Relaxed structures from a DFT study of these cases:
- MoCl5 adsorbed on a full inhibitor layer of butyltrihydroxysilane (bound by Si(nBu)(OH)3 + H* → SiC4H11O2* + H2O; 2.8 per nm²) on amorphous SiO2 with 4.1 OH per nm²
- the reaction [C4H10O2Si]H* + MoCl5 → [C4H10O2Si]MoCl4* + HCl at a full inhibitor layer of butyltrihydroxysilane (bound by Si(nBu)(OH)3 + H* → SiC4H11O2* + H2O; 2.8 per nm²) on amorphous SiO2 with 4.1 OH per nm²
- the reaction O-H* + MoCl5 → O-MoCl4* + HCl at a full inhibitor layer of butyltrihydroxysilane (bound by Si(nBu)(OH)3 + H* → SiC4H11O2* + H2O; 2.8 per nm²) on amorphous SiO2 with 4.1 OH per nm²
- MoCl5 adsorbed on a full inhibitor layer of butyltrihydroxysilane (bound by Si(nBu)(OH)3 + H* → SiC4H11O2* + H2O; 2.8 per nm²), less one molecule per cell, on amorphous SiO2 with 4.1 OH per nm²
- the reaction [C4H10O2Si]H* + MoCl5 → [C4H10O2Si]MoCl4* + HCl at a full inhibitor layer of butyltrihydroxysilane (bound by Si(nBu)(OH)3 + H* → SiC4H11O2* + H2O; 2.8 per nm²), less one molecule per cell, on amorphous SiO2 with 4.1 OH per nm²
- the reaction O-H* + MoCl5 → O-MoCl4* + HCl at a full inhibitor layer of butyltrihydroxysilane (bound by Si(nBu)(OH)3 + H* → SiC4H11O2* + H2O; 2.8 per nm²), less one molecule per cell, on amorphous SiO2 with 4.1 OH per nm²

They can include metastable forms and reference structures, such as a clean host or a free molecule. Learned potentials proposed many of the starting structures, and made any amorphous part.

A slab (C16Cl5H52MoO68Si33, net moment 1 μB), relaxed in r2SCAN+rVV10 with the first 34 atoms held:
175
Lattice="12.0481 0 0 -0.1842 12.0409 0 0 0 30" pbc="T T F"
H 6.495 8.504 6
H 1.397 2.37 6.221
H 5.891 4.253 6.189
H 11.44 11.547 6.236
O 0.269 11.591 6.618
O 0.771 2.226 6.933
O 8.161 3.645 7.092
H 10.633 4.226 7.212
Si 6.606 3.958 7.436
Si 6.571 8.685 7.449
Si 0.771 0.764 7.654
O 7.192 10.182 7.744
H 2.94 4.14 7.884
Si 9.444 3.98 8.027
O 5.941 2.668 8.148
O 7.549 7.546 8.092
O 5.076 8.57 8.086
O 2.237 0.405 8.21
O 6.488 5.182 8.481
O 9.145 0.083 8.704
O 11.695 0.874 8.784
O 9.067 5.368 8.81
O 3.884 10.753 8.875
O 9.703 2.679 8.951
Si 7.654 6.183 8.968
Si 7.948 10.878 9.001
Si 3.326 0.06 9.346
Si 10.2 1.178 9.301
Si 4.285 9.267 9.312
O 8.806 9.659 9.647
O 2.968 8.441 9.835
O 6.863 11.426 10.101
O 5.329 9.28 10.562
O 2.308 11.819 10.685
Si 3.01 4.316 9.332
O 3.007 5.908 9.478
O 4.473 1.166 9.662
Si 5.357 2.521 9.663
O 4.378 3.751 9.987
O 1.796 3.635 10.161
O 7.35 6.446 10.537
Si 2.846 7.033 10.6
O 6.538 2.646 10.793
O 10.328 1.074 10.898
Si 9.202 9.49 11.214
O 1.411 6.799 11.327
O 10.681 10.051 11.446
O 11.741 3.253 11.55
O 4.134 7.045 11.593
Si 1.312 3.336 11.68
O 9.029 7.986 11.743
Si 7.094 11.487 11.702
O 9.063 3.163 11.826
Si 10.484 2.321 11.912
Si 4.979 8.402 11.93
O 7.949 0.864 12.033
Si 7.601 2.428 11.992
Si 7.696 7.083 11.983
Si 2.011 0.324 12.124
O 8.174 10.368 12.11
O 2.009 1.955 12.193
O 0.301 11.903 12.306
O 6.427 7.968 12.512
O 1.663 4.587 12.678
Si 11.47 10.628 12.73
O 5.841 11.334 12.703
Si 1.15 6.137 12.796
O 3.994 9.271 12.877
O 8.067 5.991 13.095
O 0.397 9.417 13.153
O 2.73 11.639 13.253
O 10.747 1.791 13.396
O 11.682 6.132 13.409
O 7.099 2.782 13.5
H 9.319 3.885 13.573
H 5.465 4.412 13.802
O 1.895 7.199 13.789
O 10.42 11.195 13.852
Si 3.352 10.306 13.952
O 5.161 5.271 14.112
Si 1.129 8.55 14.32
H 7.89 10.237 14.319
Si 5.926 11.314 14.359
Si 10.325 0.651 14.464
O 9.351 4.196 14.487
Si 8.588 5.632 14.6
O 8.759 0.922 14.752
Si 7.421 1.842 14.83
O 6.208 0.787 14.891
O 2.256 9.554 14.889
O 7.102 10.332 14.865
O 4.528 10.775 14.932
H 0.345 3.364 14.961
Si 11.33 6.58 14.969
O 9.728 6.671 15.125
O 0.964 2.715 15.319
O -0.099 8.069 15.259
H 5.74 8.182 15.298
H 4.101 7.57 15.535
O 7.353 5.659 15.626
Si 5.709 5.768 15.567
O 11.183 0.836 15.796
C 5.133 7.487 15.89
O 0.017 5.569 15.997
O 7.411 2.74 16.142
H 2.061 3.86 16.172
Si 0.34 1.716 16.489
H 2.649 0.931 16.61
O 2.391 4.61 16.708
H 9.08 10.32 16.68
H 1.317 11.657 16.653
O 5.216 4.728 16.761
H 4.244 4.664 16.878
O 2.05 7.141 16.888
C 1.705 0.611 17.067
Si 1.255 5.721 17.102
H 7.176 11.962 17.096
H 3.715 9.409 17.252
H 5.356 9.998 17.303
C 5.201 7.852 17.379
H 1.801 7.871 17.458
Si 8.03 2.868 17.643
H 10.937 3.071 17.63
O 9.315 3.894 17.596
O 11.764 2.562 17.719
H 6.235 7.767 17.731
C 4.687 9.244 17.729
C 9.351 10.371 17.738
H 9.533 1.059 17.786
H 6.108 4.059 17.846
H 10.176 11.08 17.841
H 4.629 7.117 17.955
H 9.73 9.389 18.028
C 7.663 0.029 18.143
H 9.214 4.731 18.066
C 8.584 1.245 18.304
H 10.878 6.913 18.431
O 6.781 3.605 18.468
H 7.4 9.962 18.53
C 1.867 0.531 18.594
C 8.144 10.763 18.584
H 6.744 0.182 18.717
H 3.568 1.828 18.823
H 2.027 2.667 18.834
C 0.564 5.654 18.812
H 2.274 11.687 18.851
H 0.008 4.724 18.959
H 0.234 7.802 18.979
H 0.887 0.394 19.066
C 11.723 6.867 19.133
C 2.535 1.766 19.191
C 4.575 9.436 19.237
H 8.857 1.38 19.356
H 1.405 5.615 19.516
Cl 7.623 6.224 19.467
H 4.29 10.458 19.497
H 8.436 10.843 19.637
H 3.831 8.758 19.665
H 5.525 9.22 19.734
Cl 4.534 5.038 20.012
H 9.562 8.265 20.218
Mo 6.699 4.376 20.522
C 11.186 6.868 20.56
C 2.523 1.747 20.712
H 10.548 5.989 20.702
H 11.046 9.02 20.802
Cl 8.896 3.647 20.904
C 10.411 8.134 20.893
Cl 5.999 2.262 20.978
H 3.026 0.859 21.102
H 1.496 1.74 21.088
H 3.025 2.623 21.125
H -0.022 6.752 21.253
H 10.018 8.105 21.911
Cl 6.583 5.317 22.558

A slab (C16Cl5H52MoO68Si33, net moment 1 μB), relaxed in r2SCAN+rVV10 with the first 34 atoms held:
175
Lattice="12.0481 0 0 -0.1842 12.0409 0 0 0 30" pbc="T T F"
H 6.495 8.504 6
H 1.397 2.37 6.221
H 5.891 4.253 6.189
H 11.44 11.547 6.236
O 0.269 11.591 6.618
O 0.771 2.226 6.933
O 8.161 3.645 7.092
H 10.633 4.226 7.212
Si 6.606 3.958 7.436
Si 6.571 8.685 7.449
Si 0.771 0.764 7.654
O 7.192 10.182 7.744
H 2.94 4.14 7.884
Si 9.444 3.98 8.027
O 5.941 2.668 8.148
O 7.549 7.546 8.092
O 5.076 8.57 8.086
O 2.237 0.405 8.21
O 6.488 5.182 8.481
O 9.145 0.083 8.704
O 11.695 0.874 8.784
O 9.067 5.368 8.81
O 3.884 10.753 8.875
O 9.703 2.679 8.951
Si 7.654 6.183 8.968
Si 7.948 10.878 9.001
Si 3.326 0.06 9.346
Si 10.2 1.178 9.301
Si 4.285 9.267 9.312
O 8.806 9.659 9.647
O 2.968 8.441 9.835
O 6.863 11.426 10.101
O 5.329 9.28 10.562
O 2.308 11.819 10.685
Si 3 4.313 9.333
O 2.99 5.906 9.474
O 4.471 1.168 9.663
Si 5.356 2.525 9.67
O 4.37 3.754 9.981
O 1.787 3.637 10.171
O 7.338 6.458 10.527
Si 2.849 7.033 10.595
O 6.509 2.655 10.831
O 10.313 1.08 10.902
Si 9.222 9.488 11.206
O 1.414 6.818 11.329
O 10.714 10.026 11.414
O 11.726 3.248 11.556
O 4.143 7.032 11.582
Si 1.295 3.335 11.687
O 9.033 7.984 11.742
Si 7.1 11.47 11.702
O 9.035 3.167 11.82
Si 10.451 2.337 11.915
Si 4.98 8.397 11.925
Si 7.582 2.434 12.028
Si 7.689 7.094 11.967
Si 2.027 0.329 12.129
O 7.901 0.862 12.051
O 8.219 10.387 12.102
O 2.008 1.962 12.206
O 0.315 11.911 12.308
O 6.436 7.991 12.502
O 1.623 4.598 12.684
Si 11.499 10.614 12.695
O 5.856 11.236 12.701
Si 1.113 6.149 12.781
O 3.958 9.242 12.856
O 8.036 5.968 13.059
O 0.455 9.417 13.099
O 11.631 6.202 13.347
O 2.757 11.642 13.257
O 10.704 1.803 13.406
O 7.175 2.768 13.576
O 1.88 7.171 13.813
O 10.433 11.165 13.811
Si 3.358 10.289 13.941
H 9.101 3.713 14.022
Si 1.134 8.561 14.306
Si 10.318 0.612 14.432
O 4.912 6.087 14.44
H 3.969 6.288 14.429
H 7.966 10.246 14.398
Si 5.946 11.221 14.354
Si 8.5 5.761 14.596
O 8.749 0.852 14.727
O 9.291 4.331 14.736
O 6.182 0.705 14.853
Si 7.396 1.748 14.859
Si 11.266 6.662 14.901
O 2.258 9.553 14.886
O 7.133 10.267 14.879
O 4.555 10.67 14.935
O 9.667 6.805 15.043
H 0.212 3.446 15.16
O 11.907 8.135 15.204
O 0.837 2.769 15.452
O 7.263 5.873 15.597
O 11.173 0.769 15.769
O -0.06 5.634 15.921
Si 5.674 6.168 15.882
H 2.088 3.942 16.025
H 2.149 0.183 16.188
O 7.37 2.543 16.237
H 6.087 8.527 16.19
O 2.415 4.794 16.375
Si 0.262 1.665 16.546
H 4.417 8.129 16.531
H 9.263 4.109 16.748
C 5.449 7.801 16.707
H 9.207 0.071 16.948
H 4.267 4.736 16.889
O 5.228 4.912 16.863
O 1.956 7.235 16.855
H 9.912 9.769 16.909
Si 1.237 5.765 16.973
C 1.647 0.585 17.077
H 8.272 9.228 17.254
H 7.406 11.667 17.449
H 1.742 7.885 17.531
H 2.559 10.115 17.49
H 0.199 10.904 17.454
H 2.397 1.184 17.607
O 9.195 3.717 17.632
C 9.207 9.55 17.718
O 11.636 2.367 17.837
Si 7.904 2.701 17.773
H 10.801 2.868 17.781
C 8.399 11.944 17.824
H 6.067 4.033 17.904
C 0.976 11.48 17.973
H 10.588 5.861 18.125
C 5.739 7.805 18.21
H 9.605 8.706 18.286
H 6.744 7.408 18.407
H 6.317 9.871 18.356
C 2.097 10.537 18.39
O 6.603 3.437 18.526
H 4.619 9.583 18.642
C 8.994 10.775 18.601
C 8.494 1.186 18.658
C 0.593 5.414 18.664
H 5.047 7.119 18.711
H 0.509 4.328 18.769
C 5.618 9.184 18.845
H 0.749 8.902 18.878
H 2.882 11.113 18.89
H 0.501 11.896 18.869
H 9.492 1.434 19.04
C 11.278 6.06 18.952
H 11.377 7.152 19.006
H 9.951 11.091 19.033
Cl 3.475 3.463 19.138
C 1.606 9.43 19.314
H 1.337 5.723 19.407
H 8.344 10.527 19.447
Cl 5.313 0.877 19.534
H 7.881 0.999 19.537
H 2.39 8.702 19.541
H 8.583 5.869 19.611
H 10.571 4.461 20.189
C 10.631 5.554 20.236
C 5.875 9.154 20.345
H 1.255 9.836 20.265
Mo 5.416 3.024 20.377
C 9.239 6.133 20.445
H 9.27 7.225 20.511
H 6.866 8.746 20.563
Cl 5.626 5.274 20.688
H 5.818 10.151 20.787
H 5.146 8.519 20.855
H 11.275 5.791 21.09
H 8.776 5.757 21.359
Cl 7.433 2.707 21.454
Cl 4.241 2.561 22.236

A slab (C16Cl5H52MoO68Si33, net moment 1 μB), relaxed in r2SCAN+rVV10 with the first 34 atoms held:
175
Lattice="12.0481 0 0 -0.1842 12.0409 0 0 0 30" pbc="T T F"
H 6.495 8.504 6
H 1.397 2.37 6.221
H 5.891 4.253 6.189
H 11.44 11.547 6.236
O 0.269 11.591 6.618
O 0.771 2.226 6.933
O 8.161 3.645 7.092
H 10.633 4.226 7.212
Si 6.606 3.958 7.436
Si 6.571 8.685 7.449
Si 0.771 0.764 7.654
O 7.192 10.182 7.744
H 2.94 4.14 7.884
Si 9.444 3.98 8.027
O 5.941 2.668 8.148
O 7.549 7.546 8.092
O 5.076 8.57 8.086
O 2.237 0.405 8.21
O 6.488 5.182 8.481
O 9.145 0.083 8.704
O 11.695 0.874 8.784
O 9.067 5.368 8.81
O 3.884 10.753 8.875
O 9.703 2.679 8.951
Si 7.654 6.183 8.968
Si 7.948 10.878 9.001
Si 3.326 0.06 9.346
Si 10.2 1.178 9.301
Si 4.285 9.267 9.312
O 8.806 9.659 9.647
O 2.968 8.441 9.835
O 6.863 11.426 10.101
O 5.329 9.28 10.562
O 2.308 11.819 10.685
Si 3.012 4.311 9.333
O 3.029 5.906 9.461
O 4.479 1.162 9.663
Si 5.363 2.518 9.669
O 4.378 3.744 9.991
O 1.793 3.641 10.165
O 7.332 6.455 10.527
Si 2.847 7.025 10.585
O 6.541 2.646 10.81
O 10.322 1.075 10.901
Si 9.207 9.488 11.211
O 1.406 6.774 11.291
O 10.694 10.032 11.427
O 11.746 3.233 11.57
O 4.133 7.039 11.586
Si 1.318 3.331 11.688
O 9.022 7.982 11.743
Si 7.095 11.487 11.702
Si 10.487 2.306 11.936
O 9.07 3.159 11.866
Si 4.971 8.398 11.922
Si 7.603 2.431 12.018
Si 7.681 7.092 11.966
Si 2.019 0.323 12.131
O 7.944 0.863 12.05
O 8.178 10.368 12.104
O 2.027 1.952 12.188
O 0.305 11.904 12.31
O 6.419 7.972 12.511
O 1.676 4.586 12.674
Si 11.472 10.623 12.712
O 5.84 11.33 12.703
Si 1.156 6.133 12.774
O 3.995 9.269 12.868
O 8.016 5.97 13.063
O 0.406 9.425 13.153
O 2.741 11.629 13.254
O 10.734 1.775 13.426
O 11.689 6.149 13.385
O 7.11 2.775 13.536
H 9.391 3.876 13.698
O 1.914 7.213 13.73
O 10.387 11.172 13.807
Si 3.364 10.299 13.95
H 5.326 4.43 14.088
Si 1.15 8.542 14.297
H 7.922 10.263 14.3
O 5.038 5.293 14.399
Si 5.933 11.299 14.357
Si 10.317 0.61 14.47
O 9.339 4.287 14.57
Si 8.563 5.728 14.571
O 8.759 0.914 14.786
O 7.126 10.328 14.839
O 6.2 0.766 14.909
Si 7.412 1.819 14.858
Si 11.307 6.608 14.932
O 2.282 9.529 14.886
O 4.546 10.74 14.941
O 9.703 6.8 15.002
H 5.874 8.161 15.072
O -0.049 8.054 15.263
O 1.291 2.038 15.416
O 7.377 5.75 15.641
H 4.238 7.796 15.56
H 1.671 2.883 15.691
Si 5.742 5.903 15.736
O 11.157 0.679 15.822
C 5.284 7.681 15.861
O 11.902 5.558 15.999
O 7.4 2.7 16.191
H 9.819 3.84 16.247
H 1.774 11.335 16.529
Si 0.465 1.223 16.569
O 2.208 6.638 16.593
H 8.404 9.973 16.923
H 5.829 9.439 16.991
O 5.425 4.986 17.078
O 9.734 3.526 17.165
Si 1.016 5.68 17.18
H 2.54 7.33 17.172
C 5.554 8.4 17.196
H 4.146 0.532 17.335
O 1.725 4.217 17.331
C 1.208 11.85 17.312
H 3.123 1.946 17.414
H 4.507 4.887 17.356
H 6.965 12.02 17.48
Si 8.306 2.822 17.553
H 3.513 8.877 17.623
H 9.814 10.815 17.571
H 11.214 2.717 17.653
H 1.158 3.514 17.717
H 6.416 7.96 17.712
H 0.471 11.125 17.678
H 9.562 0.855 17.793
O 0.003 2.22 17.79
C 8.966 10.178 17.837
C 3.495 1.104 18.009
H 6.608 4.283 17.984
H 11.641 8.257 18.058
C 4.361 8.404 18.144
H 9.373 9.231 18.198
C 8.702 1.22 18.366
H 4.086 7.37 18.388
C 7.644 0.115 18.451
C 2.333 0.222 18.456
O 7.36 3.841 18.478
H 1.201 8.298 18.747
C 0.299 6.321 18.76
H 5.154 2.23 18.86
H 11.355 5.876 18.897
Cl 8.47 6.512 18.93
C 0.205 7.85 18.872
C 8.068 10.819 18.889
H 2.554 11.366 18.937
H 7.26 10.124 19.13
H 6.864 0.412 19.156
H 1.757 0.746 19.226
C 4.29 1.648 19.187
H 4.871 10.204 19.234
H 9.097 1.436 19.366
C 4.622 9.159 19.438
H 0.91 5.934 19.585
H 11.138 10.316 19.602
H 4.659 0.839 19.824
H 3.671 2.297 19.81
H 8.627 10.973 19.818
H 5.455 8.711 19.985
H 3.75 9.144 20.095
C 11.686 8.307 20.213
Cl 5.586 5.649 20.309
H 10.66 7.934 20.31
H 0.691 10.2 20.33
Cl 9.935 3.975 20.377
Mo 7.782 4.879 20.391
C 11.716 9.819 20.384
H 0.209 7.832 21.019
Cl 7.032 2.916 21.277
H 11.301 10.121 21.346
Cl 8.207 6.043 22.268

A slab (C16H52O68Si33), relaxed in r2SCAN+rVV10 with the first 34 atoms held:
169
Lattice="12.0481 0 0 -0.1842 12.0409 0 0 0 30" pbc="T T F"
H 6.495 8.504 6
H 1.397 2.37 6.221
H 5.891 4.253 6.189
H 11.44 11.547 6.235
O 0.269 11.591 6.618
O 0.771 2.226 6.933
O 8.161 3.645 7.092
H 10.633 4.226 7.212
Si 6.606 3.958 7.436
Si 6.571 8.685 7.449
Si 0.771 0.764 7.654
O 7.192 10.182 7.744
H 2.94 4.14 7.884
Si 9.444 3.98 8.027
O 5.941 2.668 8.148
O 7.549 7.546 8.092
O 5.076 8.57 8.086
O 2.237 0.405 8.21
O 6.488 5.182 8.481
O 9.145 0.083 8.704
O 11.695 0.874 8.784
O 9.067 5.368 8.81
O 3.884 10.753 8.875
O 9.703 2.679 8.951
Si 7.654 6.183 8.968
Si 7.948 10.878 9.001
Si 3.326 0.06 9.346
Si 10.2 1.178 9.301
Si 4.285 9.267 9.312
O 8.806 9.659 9.647
O 2.968 8.441 9.835
O 6.863 11.426 10.101
O 5.329 9.28 10.562
O 2.308 11.819 10.685
Si 3.014 4.311 9.332
O 3.034 5.906 9.461
O 4.48 1.161 9.663
Si 5.364 2.518 9.67
O 4.378 3.743 9.991
O 1.793 3.644 10.164
O 7.335 6.451 10.53
Si 2.848 7.025 10.584
O 6.54 2.647 10.811
O 10.324 1.076 10.901
Si 9.203 9.485 11.211
O 1.405 6.775 11.286
O 10.693 10.025 11.422
O 11.744 3.237 11.565
O 4.129 7.041 11.59
Si 1.315 3.332 11.685
O 9.019 7.981 11.747
Si 7.096 11.491 11.702
Si 10.485 2.31 11.933
O 9.07 3.163 11.862
Si 4.971 8.401 11.922
O 7.95 0.865 12.042
Si 7.604 2.432 12.019
Si 7.679 7.088 11.971
Si 2.016 0.325 12.128
O 8.176 10.368 12.104
O 2.023 1.954 12.186
O 0.303 11.903 12.302
O 6.417 7.972 12.51
O 1.671 4.587 12.673
Si 11.472 10.621 12.704
O 5.841 11.343 12.705
Si 1.152 6.134 12.767
O 3.997 9.275 12.868
O 8.004 5.972 13.078
O 0.409 9.425 13.147
O 2.735 11.631 13.255
O 10.735 1.777 13.422
O 11.683 6.158 13.372
O 7.116 2.774 13.537
H 9.391 3.881 13.718
O 1.913 7.211 13.725
O 10.386 11.168 13.797
Si 3.364 10.305 13.949
H 5.366 4.409 14.126
Si 1.151 8.543 14.291
H 7.916 10.271 14.298
O 5.04 5.258 14.439
Si 5.933 11.314 14.36
Si 10.316 0.606 14.458
O 9.339 4.295 14.588
Si 8.554 5.73 14.586
O 8.759 0.9 14.773
O 7.122 10.334 14.839
O 6.205 0.776 14.921
Si 7.424 1.827 14.867
Si 11.3 6.611 14.918
O 2.283 9.528 14.884
O 4.543 10.753 14.94
O 9.698 6.808 15.001
H 5.9 8.171 15.045
O -0.049 8.054 15.256
O 1.308 2.023 15.405
H 4.258 7.823 15.532
H 1.686 2.871 15.671
O 7.377 5.761 15.669
O 11.166 0.668 15.804
Si 5.738 5.911 15.761
C 5.303 7.699 15.832
O 11.897 5.555 15.981
O 7.436 2.713 16.188
H 9.826 3.858 16.334
H 1.773 11.328 16.524
Si 0.468 1.217 16.552
O 2.203 6.629 16.592
H 8.38 9.945 16.916
H 5.844 9.459 16.966
O 5.368 5.082 17.138
O 9.733 3.535 17.245
Si 1.004 5.674 17.163
H 2.533 7.332 17.157
C 5.573 8.419 17.168
O 1.709 4.214 17.331
H 4.438 4.85 17.252
C 1.203 11.843 17.304
H 4.155 0.486 17.365
H 3.148 1.913 17.42
H 6.974 11.999 17.486
H 11.187 2.7 17.62
Si 8.277 2.827 17.604
H 3.529 8.879 17.583
H 9.815 10.745 17.557
H 9.563 0.824 17.712
H 1.126 3.502 17.681
H 6.438 7.981 17.681
H 0.459 11.121 17.66
O -0.007 2.225 17.761
C 8.952 10.129 17.827
C 3.501 1.069 18.025
H 11.657 8.267 18.016
C 4.376 8.414 18.112
H 6.681 4.259 18.192
H 9.335 9.169 18.18
C 8.736 1.19 18.328
C 7.671 0.095 18.448
H 4.105 7.378 18.35
C 2.32 0.205 18.457
O 7.38 3.724 18.605
C 0.262 6.319 18.735
H 1.199 8.277 18.743
H 11.308 5.887 18.848
C 0.191 7.85 18.845
H 5.157 2.182 18.904
C 8.078 10.792 18.885
H 2.524 11.345 18.946
H 7.261 10.112 19.14
H 6.904 0.407 19.16
H 1.741 0.739 19.219
C 4.283 1.606 19.214
H 4.871 10.221 19.198
H 9.176 1.383 19.315
C 4.616 9.178 19.406
H 0.853 5.925 19.571
H 11.138 10.339 19.555
H 3.653 2.257 19.826
H 8.652 10.942 19.808
H 4.631 0.793 19.857
H 5.44 8.738 19.973
H 3.731 9.172 20.046
H 10.617 7.97 20.248
C 11.651 8.322 20.171
C 11.705 9.834 20.339
H 0.687 10.197 20.286
H 0.149 7.84 20.99
H 11.292 10.145 21.3

A slab (C16H52O68Si33), relaxed in r2SCAN+rVV10 with the first 34 atoms held:
169
Lattice="12.0481 0 0 -0.1842 12.0409 0 0 0 30" pbc="T T F"
H 6.495 8.504 6
H 1.397 2.37 6.221
H 5.891 4.253 6.189
H 11.44 11.547 6.235
O 0.269 11.591 6.618
O 0.771 2.226 6.933
O 8.161 3.645 7.092
H 10.633 4.226 7.212
Si 6.606 3.958 7.436
Si 6.571 8.685 7.449
Si 0.771 0.764 7.654
O 7.192 10.182 7.744
H 2.94 4.14 7.884
Si 9.444 3.98 8.027
O 5.941 2.668 8.148
O 7.549 7.546 8.092
O 5.076 8.57 8.086
O 2.237 0.405 8.21
O 6.488 5.182 8.481
O 9.145 0.083 8.704
O 11.695 0.874 8.784
O 9.067 5.368 8.81
O 3.884 10.753 8.875
O 9.703 2.679 8.951
Si 7.654 6.183 8.968
Si 7.948 10.878 9.001
Si 3.326 0.06 9.346
Si 10.2 1.178 9.301
Si 4.285 9.267 9.312
O 8.806 9.659 9.647
O 2.968 8.441 9.835
O 6.863 11.426 10.101
O 5.329 9.28 10.562
O 2.308 11.819 10.685
Si 3.014 4.316 9.332
O 3.019 5.909 9.469
O 4.475 1.165 9.664
Si 5.361 2.52 9.667
O 4.378 3.749 9.989
O 1.796 3.644 10.165
O 7.334 6.456 10.528
Si 2.854 7.03 10.593
O 6.534 2.648 10.809
O 10.319 1.074 10.901
Si 9.203 9.486 11.212
O 1.42 6.791 11.315
O 10.686 10.039 11.43
O 11.735 3.242 11.545
O 4.141 7.041 11.586
Si 1.305 3.335 11.679
O 9.023 7.981 11.744
Si 7.093 11.482 11.703
Si 10.476 2.318 11.919
O 9.059 3.161 11.853
Si 4.977 8.401 11.929
O 7.94 0.861 12.038
Si 7.596 2.426 12.014
Si 7.683 7.086 11.971
Si 2.012 0.325 12.124
O 8.179 10.367 12.11
O 2.008 1.958 12.197
O 0.298 11.911 12.292
O 6.426 7.975 12.516
O 1.634 4.583 12.688
Si 11.478 10.626 12.707
O 5.842 11.315 12.707
Si 1.133 6.14 12.782
O 3.985 9.264 12.872
O 8.038 5.96 13.058
O 0.423 9.425 13.12
O 11.646 6.176 13.343
O 2.725 11.634 13.255
O 10.746 1.798 13.412
O 7.114 2.77 13.532
H 9.327 3.821 13.733
H 5.341 4.479 13.83
O 1.878 7.187 13.791
O 10.424 11.183 13.828
Si 3.348 10.297 13.951
O 5.099 5.356 14.142
Si 1.125 8.553 14.3
H 7.871 10.19 14.303
Si 5.924 11.29 14.364
Si 10.323 0.628 14.459
O 9.349 4.271 14.586
Si 8.537 5.695 14.58
O 8.759 0.894 14.746
O 6.203 0.76 14.901
Si 7.418 1.812 14.858
Si 11.283 6.618 14.9
O 2.254 9.541 14.885
O 7.1 10.307 14.868
O 4.524 10.755 14.936
H 0.481 3.139 15.013
O 9.681 6.756 15.046
O -0.123 8.091 15.221
H 5.692 8.234 15.424
O 1.095 2.551 15.468
O 7.317 5.719 15.61
Si 5.663 5.8 15.612
H 4.059 7.611 15.667
O 11.183 0.793 15.789
O -0.054 5.569 15.906
C 5.099 7.511 15.995
H 2.375 0.097 16.131
O 7.433 2.689 16.176
H 2.027 3.854 16.3
H 9.72 3.913 16.441
Si 0.423 1.477 16.546
H 9.013 10.314 16.731
O 2.302 4.675 16.756
O 5.211 4.745 16.787
H 4.247 4.675 16.908
C 1.679 0.196 16.972
O 1.864 7.166 17.024
H 0.953 11.284 17.022
Si 1.096 5.719 17.107
H 7.189 11.996 17.193
H 4.131 1.458 17.383
O 9.608 3.615 17.356
H 3.732 9.393 17.446
H 5.384 9.959 17.434
C 5.19 7.815 17.497
H 1.474 7.895 17.51
Si 8.16 2.853 17.644
H 11.098 2.738 17.777
H 6.222 7.679 17.847
C 9.308 10.337 17.784
O 11.929 2.227 17.873
H 10.384 6.238 17.91
C 4.721 9.212 17.883
H 10.156 11.018 17.881
H 9.598 0.982 17.983
H 2.856 2.516 17.966
H 4.589 7.082 18.046
H 9.656 9.336 18.048
H 6.439 4.175 18.057
C 7.678 0.043 18.241
C 3.419 1.608 18.205
C 2.466 0.421 18.269
C 8.625 1.236 18.416
H 2.858 11.56 18.496
O 7.161 3.742 18.551
H 7.367 9.972 18.61
C 0.213 5.513 18.715
C 8.129 10.754 18.658
H 6.76 0.208 18.812
H -0.056 4.46 18.831
C 10.997 6.383 18.806
H 11.268 7.448 18.824
H 1.769 0.565 19.101
H 8.259 6.692 19.128
H 4.884 2.637 19.446
C 4.673 9.388 19.396
H 8.818 1.405 19.483
C 4.167 1.818 19.514
H 0.898 5.739 19.54
H 4.417 10.41 19.684
H 8.444 10.815 19.706
H 4.721 0.919 19.795
H 3.932 8.719 19.842
H 5.638 9.149 19.85
H 9.882 5.002 19.996
C 10.128 6.068 20.017
C 8.843 6.884 20.032
H 9.053 7.957 20.076
H 3.47 2.04 20.326
H 10.701 6.24 20.935
H 8.216 6.63 20.888
